Relaxed structures from a DFT study of a Si dangling bond (backed by three Si, a centre of the Pb family) near the interface of SiO2 on Si0.75Ge0.25(110) strained to Si

They can include metastable forms and reference structures, such as a clean host or a free molecule. Learned potentials proposed many of the starting structures, and made any amorphous part.

A reaction's end (Ge24H7O73Si128, net moment 1 μB), relaxed in r2SCAN:
232
Lattice="10.8886 0 0 0 11.5491 0 -0.1192 0.8476 31.2664" pbc="T T T"
Si 1.51 4.108 0.539
Si 1.489 0.33 0.618
Si 7.931 2.166 0.632
Si 7.964 6.086 0.632
Si 2.863 6.048 0.676
Si 1.46 7.907 0.651
Si 2.723 9.889 0.702
Si 6.63 0.221 0.847
Si 2.897 2.21 0.766
Si 6.681 4.141 0.834
Si 6.708 8.043 0.838
Si 8.072 9.941 0.802
Si 0.018 4.129 2.449
Si 0.003 0.311 2.506
Si 9.493 2.21 2.453
Si 9.493 6.032 2.463
Ge 0.013 7.959 2.569
Si 9.538 9.932 2.618
Si 4.028 6.056 2.71
Si 3.985 9.913 2.691
Si 5.345 0.256 2.777
Si 4.042 2.189 2.783
Ge 5.4 4.13 2.807
Ge 5.393 8.004 2.791
Si 1.235 0.279 4.544
Si 8.159 2.201 4.464
Si 1.282 4.167 4.485
Si 8.198 6.051 4.493
Si 6.782 0.298 4.613
Ge 2.611 2.207 4.643
Si 2.665 6.054 4.6
Si 1.296 7.951 4.609
Ge 2.641 9.91 4.634
Ge 8.182 9.912 4.6
Si 6.853 4.136 4.657
Si 6.822 7.955 4.669
Si 10.848 0.253 6.514
Ge 9.463 2.178 6.48
Ge -0.024 4.158 6.491
Si 4.078 6.05 6.502
Si 9.492 6.095 6.466
Si 10.859 7.987 6.55
Si 5.454 0.266 6.556
Ge 4.072 2.216 6.59
Si 5.467 4.151 6.554
Si 5.431 7.98 6.568
Si 4.078 9.907 6.561
Si 9.508 9.898 6.579
Ge 8.119 6.07 8.425
Ge 1.34 0.276 8.48
Si 6.786 0.274 8.487
Si 2.699 2.229 8.532
Si 8.121 2.197 8.469
Si 1.331 4.115 8.476
Si 6.769 4.109 8.493
Ge 2.714 6.058 8.472
Si 1.335 8.004 8.477
Si 6.744 8.014 8.525
Si 2.735 9.883 8.501
Si 8.142 9.907 8.498
Si 9.485 2.194 10.397
Si -0.016 4.093 10.405
Si 4.072 6.092 10.43
Ge 9.541 6.071 10.399
Si 0.014 8.028 10.432
Si 9.511 9.909 10.415
Ge 5.402 11.823 10.444
Si 4.007 2.209 10.469
Ge 5.414 4.132 10.461
Si 5.425 7.995 10.481
Si 4.03 9.873 10.471
Si -0.035 11.829 10.454
Si 8.133 2.2 12.33
Si 1.311 4.106 12.349
Si 2.677 2.196 12.404
Si 6.787 4.106 12.411
Ge 2.667 6.071 12.35
Ge 8.139 6.065 12.389
Si 1.303 8.028 12.409
Si 6.743 8.002 12.437
Si 2.699 9.909 12.42
Ge 8.163 9.908 12.388
Si 1.335 11.816 12.389
Si 6.775 11.842 12.398
Si 4.072 2.191 14.303
Ge 9.508 2.221 14.275
Si 5.433 4.095 14.327
Si 0.003 4.154 14.296
Ge 4.094 6.077 14.325
Si 9.535 6.076 14.314
Si 5.41 11.829 14.313
Si -0.026 7.993 14.363
Si 5.419 8.043 14.393
Si 4.022 9.928 14.388
Si 9.482 9.872 14.381
Ge 0.012 11.79 14.395
Si 1.462 4.093 16.141
Ge 8.095 6.079 16.212
Si 6.73 11.82 16.25
Si 2.807 2.175 16.267
Ge 8.154 2.189 16.277
Si 6.746 4.125 16.264
Si 2.72 6.039 16.258
Si 8.069 9.916 16.261
Ge 1.313 7.983 16.372
Si 6.676 8.025 16.396
Si 2.717 9.935 16.388
Si 1.366 11.864 16.379
Si 0.166 4.165 18.035
Si 9.543 5.961 18.067
Si 9.445 9.949 18.141
Si 4.163 2.217 18.218
Si 9.59 2.322 18.177
Si 5.452 4.16 18.228
Si 3.999 6.005 18.211
Si 5.458 11.809 18.225
Si 10.717 7.984 18.296
Si 5.269 7.954 18.38
Si 3.992 9.996 18.402
Si 0.379 0.672 18.516
H 1.383 1.647 19.04
H 3.324 2.243 19.448
O 8.59 2.793 19.399
O 1.04 4.247 19.448
O 8.633 5.542 19.383
O 3.029 5.989 19.547
O 8.614 10.221 19.528
O 6.458 11.752 19.537
O 6.38 4.195 19.599
O 0.532 11.034 19.674
O 6.116 7.669 19.789
O 3.08 10.326 19.752
Si 7.955 4.181 19.95
Si 1.876 5.254 20.404
Si 7.476 10.899 20.451
Si 0.318 7.849 20.595
Si 1.726 10.483 20.642
O 0.9 6.388 21.015
H 9.881 8.002 21.227
O 1.297 9.017 21.167
Si 6.154 8.202 21.311
O 6.735 9.711 21.263
O 8.245 4.164 21.512
O 8.116 11.922 21.522
O 2.518 4.438 21.626
O 1.86 11.456 21.917
O 4.674 8.257 21.985
O 7.018 7.222 22.29
O 3.109 2.046 22.564
O 4.961 3.951 22.566
Si 3.368 3.637 22.712
Si 7.72 0.836 23.021
O 6.638 2.023 23.026
Si 8.723 4.612 22.966
O 9.205 6.166 23.045
Si 2.062 0.955 23.135
O 9.954 3.707 23.453
Si 8.118 7.286 23.497
O 0.712 1.702 23.628
Si 6.092 3.419 23.611
Si 4.472 8.341 23.592
O 8.44 8.878 23.668
O 9.046 1.251 23.819
O 7.365 4.395 23.847
O 7.013 11.158 23.765
O 3.228 9.28 23.963
Si 10.217 2.288 24.19
O 2.931 4.02 24.236
O 4.131 6.865 24.191
O 5.844 8.914 24.254
Si 7.244 9.718 24.415
O 2.66 11.75 24.44
H 0.373 9.158 24.83
O 0.785 10.024 24.807
O 5.336 3.27 25.046
Si 2.38 10.239 24.955
O 7.825 6.867 25.057
Si 3.879 3.791 25.539
Si 3.609 6.703 25.723
O 10.148 2.549 25.795
O 2.007 6.987 25.824
O 7.609 9.947 25.972
O 10.296 7.173 26.113
O 9.083 4.895 26.332
O 3.974 5.231 26.283
Si 8.818 6.49 26.285
H 6.67 0.723 26.494
O 3.244 2.682 26.509
O 2.861 10.006 26.491
O 4.378 7.837 26.569
Si 0.815 7.046 26.915
Si 9.473 3.452 26.957
Si 6.769 10.902 26.996
O 5.309 10.273 27.167
Si 4.074 9.267 27.268
O 8.134 2.811 27.617
O 8.152 7.052 27.641
O 1.37 1.314 27.794
Si 2.648 2.284 27.944
O 0.899 5.757 27.858
O 1.014 8.307 27.892
O 10.478 3.601 28.221
O 7.472 10.885 28.452
O 9.861 12.037 28.548
O 2.181 3.633 28.717
O 9.682 9.435 28.706
O 3.745 1.491 28.836
Si 0.804 4.476 28.817
O 3.857 8.887 28.831
O 7.386 4.963 28.921
Si 7.457 3.364 28.984
Si 7.433 6.561 28.995
Si 0.534 12.132 28.963
O 5.933 2.85 29.068
O 5.926 7.157 29.078
Si 0.357 9.189 29.058
O 1.11 10.623 29.128
Si 8.931 10.819 29.093
Si 4.767 7.999 29.843
Si 4.804 2.072 29.91
O 8.309 2.919 30.304
O 8.322 6.991 30.294
O 0.654 1.341 30.392
O 0.563 4.896 30.36
O 0.476 8.521 30.523
O 3.783 6.991 30.649
O 8.866 10.909 30.701
O 5.522 0.913 30.778
H 3.551 10.754 30.83
O 3.999 3.058 30.91
O 5.511 9.014 30.855
H 5.587 5.036 30.984

A reaction's end (Ge24H7O73Si128, net moment 1 μB), relaxed in r2SCAN:
232
Lattice="10.8886 0 0 0 11.5491 0 -0.1192 0.8476 31.2664" pbc="T T T"
Si 1.51 4.102 0.544
Si 1.492 0.329 0.613
Si 7.932 2.165 0.63
Si 7.966 6.084 0.628
Si 1.464 7.906 0.647
Si 2.863 6.043 0.675
Si 2.725 9.888 0.699
Si 6.631 0.22 0.847
Si 2.899 2.208 0.77
Si 6.682 4.14 0.832
Si 6.711 8.042 0.835
Si 8.075 9.941 0.799
Si 0.003 0.309 2.499
Si 9.494 2.208 2.451
Si 0.018 4.126 2.45
Si 9.494 6.03 2.46
Ge 0.015 7.957 2.565
Si 9.539 9.93 2.615
Si 4.028 6.054 2.709
Si 3.987 9.911 2.688
Si 5.347 0.253 2.778
Si 4.045 2.186 2.785
Ge 5.401 4.128 2.805
Ge 5.395 8.002 2.787
Si 1.237 0.276 4.536
Si 8.158 2.199 4.46
Si 1.283 4.165 4.483
Si 8.198 6.049 4.489
Si 6.782 0.295 4.613
Ge 2.612 2.205 4.644
Si 2.665 6.052 4.598
Si 1.296 7.949 4.605
Ge 2.642 9.907 4.63
Ge 8.183 9.91 4.597
Si 6.853 4.134 4.655
Si 6.822 7.952 4.665
Si 10.848 0.251 6.502
Ge 9.463 2.175 6.474
Ge -0.024 4.155 6.485
Si 4.077 6.049 6.501
Si 9.493 6.093 6.461
Si 10.859 7.985 6.545
Si 5.454 0.263 6.556
Ge 4.072 2.213 6.593
Si 5.466 4.15 6.552
Si 5.431 7.977 6.564
Si 4.077 9.904 6.557
Si 9.509 9.896 6.576
Ge 8.12 6.067 8.42
Ge 1.341 0.274 8.464
Si 6.786 0.272 8.487
Si 2.698 2.227 8.536
Si 8.121 2.195 8.461
Si 1.33 4.112 8.469
Si 6.77 4.107 8.49
Ge 2.712 6.056 8.469
Si 1.331 8.002 8.475
Si 6.746 8.012 8.518
Si 2.733 9.88 8.496
Si 8.142 9.905 8.495
Si 9.483 2.193 10.388
Si -0.017 4.091 10.395
Si 4.074 6.091 10.424
Ge 9.536 6.066 10.398
Si 0.009 8.025 10.431
Si 9.506 9.91 10.415
Si -0.037 11.828 10.43
Ge 5.401 11.822 10.444
Si 4.007 2.208 10.477
Ge 5.413 4.129 10.458
Si 5.426 7.994 10.47
Si 4.033 9.87 10.463
Si 8.128 2.198 12.32
Si 1.319 4.109 12.33
Ge 2.679 6.07 12.348
Si 1.346 11.812 12.347
Si 2.678 2.195 12.419
Si 6.77 4.095 12.419
Ge 8.124 6.057 12.384
Si 1.31 8.025 12.401
Si 6.74 8.001 12.427
Si 2.708 9.906 12.413
Ge 8.151 9.91 12.39
Si 6.758 11.85 12.41
Ge 9.523 2.221 14.246
Si 5.415 4.075 14.346
Si 0 4.166 14.26
Ge 4.106 6.078 14.327
Si 9.526 6.077 14.303
Si -0.021 7.985 14.349
Ge 0.014 11.78 14.326
Si 5.4 11.842 14.34
Si 4.027 2.188 14.358
Si 5.431 8.043 14.389
Si 4.031 9.925 14.386
Si 9.486 9.865 14.373
Si 1.434 4.15 16.115
Ge 8.089 6.064 16.205
Si 6.773 11.825 16.244
Ge 8.206 2.198 16.265
Si 6.755 4.102 16.265
Si 2.743 6.047 16.262
Si 8.092 9.906 16.267
Si 1.327 11.805 16.323
Ge 1.313 7.975 16.362
Si 6.696 8.024 16.385
Si 2.721 9.917 16.378
Si 2.69 2.174 16.454
H 1.835 2.309 17.824
Si 0.192 4.213 18.048
Si 9.526 5.955 18.066
Si 9.68 2.335 18.166
Si 5.483 4.128 18.245
Si 4.046 5.99 18.206
Si 9.416 9.96 18.189
Si 5.505 11.779 18.213
Si 4.211 2.173 18.287
Si 10.682 7.978 18.252
Si -0.043 11.804 18.258
Si 5.296 7.949 18.366
Si 4.017 9.983 18.382
O 8.644 2.776 19.375
O 8.623 5.535 19.387
O 1.058 4.362 19.464
O 6.491 11.701 19.53
H 3.423 2.16 19.555
O 6.413 4.149 19.615
O 3.125 5.993 19.57
O 8.551 10.05 19.597
O 0.869 11.587 19.615
O 6.108 7.68 19.798
O 3.147 10.289 19.762
Si 7.993 4.149 19.949
Si 1.923 5.343 20.425
Si 0.295 7.929 20.534
Si 7.457 10.834 20.485
Si 1.785 10.659 20.578
O 1.029 6.554 21.015
O 1.097 9.26 21
H 9.863 7.963 21.189
Si 6.112 8.185 21.33
O 6.654 9.71 21.33
O 8.313 4.12 21.506
O 8.116 11.877 21.528
O 2.51 4.503 21.663
O 1.974 11.476 21.95
O 4.628 8.213 21.994
O 6.988 7.206 22.301
O 3.125 2.104 22.601
O 4.971 3.993 22.572
Si 3.375 3.696 22.735
Si 7.721 0.84 23.012
O 6.627 2.021 22.993
Si 8.752 4.607 22.961
O 9.2 6.172 23.024
Si 2.105 0.984 23.163
O 9.999 3.737 23.477
Si 8.105 7.278 23.492
O 0.73 1.697 23.643
Si 6.102 3.42 23.597
Si 4.445 8.338 23.601
O 8.416 8.872 23.663
O 9.05 1.293 23.781
O 7.389 4.378 23.83
O 7.032 11.179 23.799
O 3.197 9.273 23.972
Si 10.235 2.299 24.189
O 4.13 6.864 24.214
O 5.816 8.938 24.24
O 2.951 4.071 24.264
Si 7.228 9.719 24.414
O 2.698 11.773 24.468
H 0.359 9.22 24.834
O 0.784 10.08 24.827
O 5.354 3.271 25.038
Si 2.384 10.262 24.968
O 7.827 6.853 25.052
Si 3.909 3.805 25.554
Si 3.623 6.7 25.749
O 10.146 2.536 25.798
O 2.018 6.961 25.851
O 7.585 9.92 25.979
O 10.299 7.166 26.111
O 9.087 4.889 26.334
O 4.019 5.236 26.314
Si 8.821 6.483 26.282
O 3.266 2.69 26.514
O 2.862 10.012 26.502
H 6.677 12.263 26.487
O 4.386 7.848 26.581
Si 0.813 7.041 26.923
Si 9.473 3.444 26.957
Si 6.767 10.896 27
O 5.302 10.286 27.198
Si 4.072 9.273 27.282
O 8.132 2.806 27.617
O 8.153 7.048 27.637
O 1.377 1.318 27.785
Si 2.654 2.29 27.941
O 0.875 5.765 27.885
O 1.013 8.314 27.885
O 10.478 3.59 28.222
O 7.479 10.889 28.452
O 9.868 12.041 28.545
O 2.181 3.639 28.711
O 9.686 9.439 28.707
O 3.742 1.494 28.842
Si 0.797 4.47 28.823
O 3.848 8.882 28.842
O 7.386 4.961 28.92
Si 7.457 3.362 28.984
Si 7.433 6.56 28.991
Si 0.542 12.136 28.956
O 5.932 2.85 29.07
O 5.927 7.156 29.077
Si 0.361 9.193 29.054
O 1.116 10.627 29.124
Si 8.937 10.825 29.092
Si 4.767 7.994 29.845
Si 4.804 2.073 29.913
O 8.309 2.917 30.303
O 8.323 6.99 30.29
O 0.665 1.345 30.385
O 0.555 4.876 30.371
O 0.482 8.521 30.518
O 3.789 6.982 30.653
O 8.871 10.917 30.7
O 5.521 0.913 30.78
H 3.554 10.753 30.828
O 4.002 3.06 30.914
O 5.512 9.011 30.856
H 5.588 5.035 30.982

A reaction's end (Ge24H7O73Si128, net moment 1 μB), relaxed in r2SCAN:
232
Lattice="10.8886 0 0 0 11.5491 0 -0.1192 0.8476 31.2664" pbc="T T T"
Si 1.509 4.104 0.543
Si 1.491 0.328 0.614
Si 7.931 2.167 0.634
Si 7.967 6.085 0.627
Si 1.464 7.906 0.649
Si 2.863 6.044 0.676
Si 2.725 9.888 0.701
Si 6.631 0.22 0.849
Si 2.897 2.209 0.771
Si 6.682 4.142 0.833
Si 6.711 8.043 0.838
Si 8.075 9.941 0.8
Si 0.003 0.309 2.501
Si 9.495 2.209 2.453
Si 0.018 4.127 2.452
Si 9.494 6.031 2.461
Ge 0.015 7.957 2.567
Si 9.539 9.931 2.616
Si 4.028 6.055 2.71
Si 3.987 9.911 2.69
Si 5.347 0.253 2.779
Si 4.045 2.187 2.784
Ge 5.402 4.129 2.807
Ge 5.395 8.002 2.789
Si 1.237 0.277 4.538
Si 8.159 2.2 4.462
Si 1.283 4.166 4.486
Si 8.199 6.05 4.49
Si 6.783 0.295 4.614
Ge 2.612 2.205 4.641
Si 2.666 6.053 4.6
Si 1.297 7.95 4.607
Ge 2.643 9.908 4.632
Ge 8.183 9.91 4.597
Si 6.855 4.135 4.656
Si 6.822 7.952 4.667
Si 10.849 0.251 6.505
Ge 9.464 2.176 6.476
Ge -0.022 4.157 6.49
Si 4.078 6.049 6.502
Si 9.494 6.094 6.462
Si 10.86 7.986 6.547
Si 5.455 0.264 6.557
Ge 4.074 2.214 6.586
Si 5.467 4.151 6.553
Si 5.431 7.978 6.566
Si 4.078 9.905 6.559
Si 9.51 9.896 6.576
Ge 8.121 6.068 8.421
Ge 1.342 0.274 8.467
Si 6.788 0.272 8.487
Si 2.699 2.227 8.526
Si 8.123 2.196 8.464
Si 1.331 4.113 8.476
Si 6.772 4.109 8.492
Ge 2.714 6.056 8.472
Si 1.334 8.002 8.475
Si 6.746 8.012 8.521
Si 2.735 9.88 8.499
Si 8.143 9.904 8.494
Si 9.485 2.193 10.39
Si -0.016 4.092 10.405
Si 4.074 6.091 10.429
Ge 9.539 6.068 10.398
Si 0.015 8.025 10.431
Si 9.51 9.906 10.411
Si -0.037 11.826 10.434
Ge 5.404 11.821 10.444
Si 4.011 2.208 10.459
Ge 5.415 4.131 10.46
Si 5.428 7.993 10.476
Si 4.034 9.869 10.468
Si 8.129 2.198 12.32
Si 1.317 4.107 12.346
Si 2.678 2.194 12.388
Si 6.778 4.1 12.418
Ge 2.676 6.069 12.353
Ge 8.133 6.059 12.386
Si 1.308 8.026 12.407
Si 6.742 7.998 12.434
Si 2.707 9.906 12.419
Ge 8.159 9.905 12.385
Si 1.343 11.812 12.355
Si 6.771 11.841 12.403
Ge 9.517 2.222 14.249
Si 4.051 2.179 14.3
Si 5.423 4.077 14.343
Si 0.008 4.156 14.292
Ge 4.096 6.071 14.337
Si 9.531 6.069 14.308
Ge 0.017 11.789 14.345
Si 5.414 11.833 14.33
Si -0.027 7.986 14.355
Si 5.424 8.037 14.395
Si 4.029 9.925 14.395
Si 9.487 9.873 14.371
Si 1.451 4.103 16.153
Ge 8.085 6.058 16.203
Si 2.776 2.175 16.27
Ge 8.204 2.197 16.272
Si 6.742 4.095 16.281
Si 2.722 6.04 16.27
Si 8.08 9.912 16.258
Si 6.756 11.834 16.26
Si 1.351 11.855 16.336
Ge 1.302 7.979 16.368
Si 6.696 8.022 16.385
Si 2.708 9.929 16.386
Si 0.191 4.198 18.076
Si 9.518 5.944 18.067
Si 4.145 2.191 18.172
Si 9.664 2.328 18.186
Si 4.03 6.006 18.209
Si 9.407 9.971 18.169
Si 5.447 11.801 18.224
Si 5.437 4.125 18.259
Si 10.665 7.979 18.259
Si -0.035 11.809 18.261
Si 5.298 7.953 18.363
Si 4.002 9.975 18.391
O 8.578 2.756 19.354
O 8.596 5.51 19.371
O 1.076 4.35 19.476
O 6.432 11.742 19.544
O 6.369 4.135 19.627
O 3.108 6.03 19.574
O 8.519 10.106 19.559
O 0.87 11.55 19.612
O 6.111 7.681 19.793
O 3.143 10.258 19.784
Si 7.955 4.133 19.945
Si 1.923 5.355 20.433
Si 0.277 7.927 20.542
Si 7.425 10.865 20.467
Si 1.782 10.64 20.594
H 0.173 2.54 21.005
O 1 6.544 21.02
O 1.087 9.247 21.026
H 10.608 1.957 21.075
H 9.84 7.968 21.188
Si 6.116 8.193 21.323
O 6.648 9.723 21.311
O 8.304 4.109 21.499
O 8.098 11.897 21.513
O 2.521 4.522 21.669
O 4.635 8.212 21.995
O 1.958 11.474 21.958
O 6.998 7.216 22.291
O 3.111 2.11 22.583
O 4.973 3.987 22.578
Si 3.377 3.697 22.737
Si 7.724 0.84 23.009
O 6.628 2.018 23.014
Si 8.751 4.599 22.953
O 9.201 6.164 23.011
Si 2.107 0.985 23.168
O 9.996 3.731 23.479
Si 8.113 7.275 23.483
Si 6.103 3.421 23.607
Si 4.455 8.334 23.602
O 0.748 1.695 23.694
O 8.43 8.869 23.659
O 9.067 1.282 23.761
O 7.391 4.38 23.828
O 7.045 11.171 23.791
O 3.208 9.269 23.975
Si 10.237 2.296 24.196
O 4.137 6.86 24.216
O 5.829 8.932 24.238
O 2.953 4.065 24.267
Si 7.24 9.714 24.412
O 2.729 11.773 24.461
H 0.37 9.238 24.817
O 0.798 10.096 24.818
O 5.357 3.279 25.049
O 7.833 6.851 25.044
Si 2.4 10.266 24.965
Si 3.908 3.805 25.56
Si 3.622 6.701 25.749
O 10.127 2.531 25.802
O 2.018 6.965 25.847
O 7.596 9.918 25.976
O 10.299 7.165 26.112
O 9.083 4.889 26.338
O 4.012 5.237 26.319
Si 8.82 6.484 26.28
O 3.267 2.689 26.518
O 2.866 10.016 26.502
H 6.687 12.26 26.482
O 4.385 7.848 26.582
Si 0.814 7.04 26.922
Si 9.466 3.445 26.961
Si 6.774 10.893 26.996
O 5.308 10.284 27.189
Si 4.076 9.275 27.281
O 8.126 2.808 27.623
O 8.148 7.05 27.633
O 1.376 1.316 27.786
Si 2.653 2.287 27.944
O 0.879 5.761 27.879
O 1.016 8.31 27.887
O 10.475 3.59 28.223
O 7.48 10.885 28.451
O 9.867 12.039 28.546
O 2.178 3.636 28.715
O 9.687 9.436 28.708
O 3.741 1.491 28.845
Si 0.796 4.469 28.823
O 3.852 8.889 28.842
O 7.384 4.964 28.923
Si 7.452 3.365 28.988
Si 7.432 6.563 28.99
Si 0.542 12.133 28.957
O 5.928 2.854 29.073
O 5.926 7.16 29.078
Si 0.362 9.191 29.055
O 1.116 10.625 29.125
Si 8.938 10.821 29.093
Si 4.767 7.997 29.846
Si 4.802 2.073 29.916
O 8.306 2.919 30.306
O 8.323 6.993 30.289
O 0.663 1.342 30.386
O 0.555 4.88 30.37
O 0.482 8.521 30.52
O 3.787 6.986 30.652
O 8.87 10.914 30.701
O 5.521 0.913 30.782
H 3.554 10.753 30.83
O 3.999 3.06 30.915
O 5.512 9.013 30.859
H 5.587 5.035 30.984

A reaction's end (Ge24H7O73Si128, net moment 1 μB), relaxed in r2SCAN:
232
Lattice="10.8886 0 0 0 11.5491 0 -0.1192 0.8476 31.2664" pbc="T T T"
Si 1.509 4.098 0.535
Si 1.492 0.327 0.608
Si 7.93 2.165 0.624
Si 7.965 6.079 0.612
Si 1.461 7.904 0.648
Si 2.862 6.043 0.666
Si 2.724 9.885 0.7
Si 6.635 0.216 0.849
Si 2.901 2.205 0.765
Si 6.678 4.138 0.825
Si 6.713 8.038 0.829
Si 8.077 9.937 0.796
Si 9.49 2.206 2.448
Si 0.016 4.123 2.447
Si 0 0.307 2.496
Si 9.489 6.026 2.452
Ge 0.01 7.952 2.564
Si 9.537 9.927 2.613
Si 4.023 6.049 2.703
Si 3.985 9.907 2.689
Si 5.345 0.25 2.777
Si 4.041 2.183 2.783
Ge 5.399 4.125 2.802
Ge 5.392 7.996 2.781
Si 1.23 0.273 4.535
Si 8.153 2.196 4.46
Si 1.276 4.161 4.485
Si 8.193 6.045 4.485
Si 6.777 0.291 4.614
Ge 2.606 2.201 4.64
Si 2.66 6.048 4.597
Si 1.29 7.944 4.606
Ge 2.636 9.903 4.63
Ge 8.176 9.905 4.594
Si 6.847 4.131 4.655
Si 6.815 7.947 4.664
Si 10.839 0.247 6.503
Ge 9.454 2.171 6.477
Ge 10.857 4.152 6.491
Si 4.067 6.043 6.505
Si 9.484 6.089 6.461
Si 10.851 7.98 6.547
Si 5.445 0.259 6.557
Ge 4.062 2.209 6.59
Si 5.457 4.145 6.553
Si 5.421 7.972 6.564
Si 4.067 9.9 6.561
Si 9.5 9.89 6.575
Ge 8.108 6.063 8.42
Ge 1.327 0.269 8.469
Si 6.775 0.267 8.489
Si 2.686 2.222 8.531
Si 8.109 2.191 8.466
Si 1.317 4.108 8.481
Si 6.758 4.104 8.494
Ge 2.701 6.05 8.478
Si 1.32 7.997 8.479
Si 6.732 8.006 8.521
Si 2.721 9.876 8.501
Si 8.13 9.898 8.493
Si 9.466 2.19 10.398
Si -0.032 4.087 10.412
Si 4.055 6.086 10.442
Ge 9.521 6.063 10.4
Si -0.005 8.019 10.434
Si 9.491 9.901 10.415
Ge 5.387 11.816 10.445
Si 10.835 11.822 10.436
Si 3.996 2.204 10.467
Ge 5.4 4.127 10.464
Si 5.409 7.987 10.477
Si 4.015 9.864 10.474
Si 8.105 2.196 12.33
Si 2.663 2.191 12.397
Si 1.298 4.1 12.357
Si 6.757 4.101 12.428
Ge 2.653 6.066 12.371
Ge 8.113 6.057 12.389
Si 1.281 8.02 12.413
Si 6.715 7.991 12.439
Si 2.683 9.897 12.424
Ge 8.136 9.899 12.388
Si 1.326 11.81 12.357
Si 6.75 11.836 12.409
Si 4.03 2.179 14.317
Ge 9.496 2.223 14.275
Si 5.393 4.086 14.347
Si -0.013 4.156 14.303
Si 9.512 6.063 14.31
Ge -0.001 11.79 14.344
Si 5.375 11.82 14.32
Ge 4.051 6.069 14.377
Si -0.051 7.985 14.365
Si 5.401 8.026 14.405
Si 3.996 9.91 14.405
Si 9.472 9.877 14.367
Ge 8.078 2.195 16.228
Si 1.388 4.091 16.189
Ge 8.095 6.042 16.22
Si 2.74 2.179 16.27
Si 6.689 4.12 16.303
Si 2.673 6.032 16.328
Si 8.073 9.922 16.252
Si 6.704 11.808 16.258
Si 1.324 11.856 16.332
Ge 1.271 7.981 16.385
Si 6.722 8.018 16.366
Si 2.68 9.929 16.402
Si 9.508 5.936 18.11
Si 4.067 2.188 18.228
Si 0.249 4.224 18.199
Si 4.035 6.061 18.244
Si 9.383 9.987 18.174
Si 5.417 11.812 18.222
Si 5.37 4.134 18.274
Si 5.343 7.972 18.327
Si 10.646 7.99 18.288
Si -0.026 11.803 18.276
Si 4.016 9.96 18.384
Si 10.056 2.347 19.076
O 8.46 2.814 19.157
H 3.143 2.154 19.402
O 1.34 4.541 19.401
O 8.509 5.548 19.372
O 0.991 11.46 19.53
O 8.481 10.115 19.552
O 6.392 11.749 19.551
O 6.292 4.148 19.655
O 3.263 6.23 19.701
O 6.132 7.705 19.772
O 3.223 10.171 19.828
Si 7.885 4.147 19.905
H 10.55 2.268 20.485
Si 2.056 5.494 20.482
Si 7.392 10.874 20.466
Si 0.285 7.959 20.572
Si 1.852 10.61 20.592
O 1.036 6.599 21.066
O 1.1 9.266 21.071
H 9.848 7.993 21.216
Si 6.118 8.191 21.309
O 6.634 9.729 21.321
O 8.329 4.046 21.441
O 8.077 11.913 21.498
O 2.594 4.613 21.71
O 2.022 11.498 21.92
O 4.643 8.19 21.992
O 7.011 7.207 22.261
O 3.116 2.151 22.564
O 5.008 3.992 22.6
Si 3.41 3.728 22.755
Si 8.773 4.57 22.893
O 9.209 6.138 22.95
Si 7.726 0.826 23.01
O 6.617 1.99 23.049
Si 2.135 1.002 23.138
O 10.024 3.712 23.421
Si 8.131 7.25 23.448
O 0.753 1.68 23.641
Si 6.129 3.411 23.625
Si 4.472 8.323 23.598
O 8.455 8.842 23.641
O 9.074 1.274 23.748
O 7.432 4.354 23.793
O 7.073 11.141 23.787
O 3.242 9.283 23.969
Si 10.251 2.287 24.163
O 4.135 6.855 24.216
O 5.855 8.902 24.229
O 2.984 4.064 24.291
Si 7.267 9.682 24.402
O 2.755 11.794 24.436
H 0.403 9.254 24.773
O 0.826 10.115 24.784
Si 2.426 10.287 24.945
O 7.856 6.82 25.008
O 5.398 3.303 25.077
Si 3.94 3.813 25.583
O 10.143 2.534 25.769
Si 3.626 6.703 25.752
O 2.021 6.958 25.846
O 7.62 9.885 25.968
O 10.303 7.159 26.109
O 9.094 4.878 26.326
O 4.029 5.248 26.338
Si 8.826 6.471 26.262
H 6.737 12.242 26.447
O 3.302 2.688 26.533
O 2.877 10.038 26.488
O 4.386 7.861 26.571
Si 9.479 3.433 26.942
Si 0.816 7.037 26.92
Si 6.8 10.879 26.973
O 5.323 10.293 27.158
Si 4.085 9.292 27.266
O 8.139 2.799 27.61
O 8.136 7.036 27.608
O 1.385 1.316 27.779
Si 2.663 2.284 27.948
O 0.88 5.761 27.882
O 1.023 8.31 27.88
O 10.489 3.577 28.203
O 7.489 10.875 28.436
O 9.874 12.034 28.538
O 2.186 3.634 28.714
O 9.694 9.432 28.703
Si 0.799 4.462 28.817
O 3.865 8.908 28.828
O 3.739 1.479 28.855
O 7.373 4.954 28.904
Si 0.548 12.131 28.949
Si 7.457 3.355 28.973
Si 7.425 6.554 28.971
Si 0.369 9.189 29.05
O 5.935 2.833 29.062
O 5.921 7.157 29.064
O 1.123 10.623 29.118
Si 8.943 10.817 29.086
Si 4.768 8.003 29.833
Si 4.809 2.063 29.915
O 8.309 2.92 30.296
O 8.316 6.982 30.271
O 0.667 1.34 30.379
O 0.55 4.866 30.364
O 0.486 8.519 30.515
O 3.78 6.998 30.637
O 8.869 10.913 30.693
O 5.525 0.903 30.782
O 5.517 9.012 30.848
H 3.554 10.747 30.83
O 4.01 3.055 30.915
H 5.582 5.033 30.977
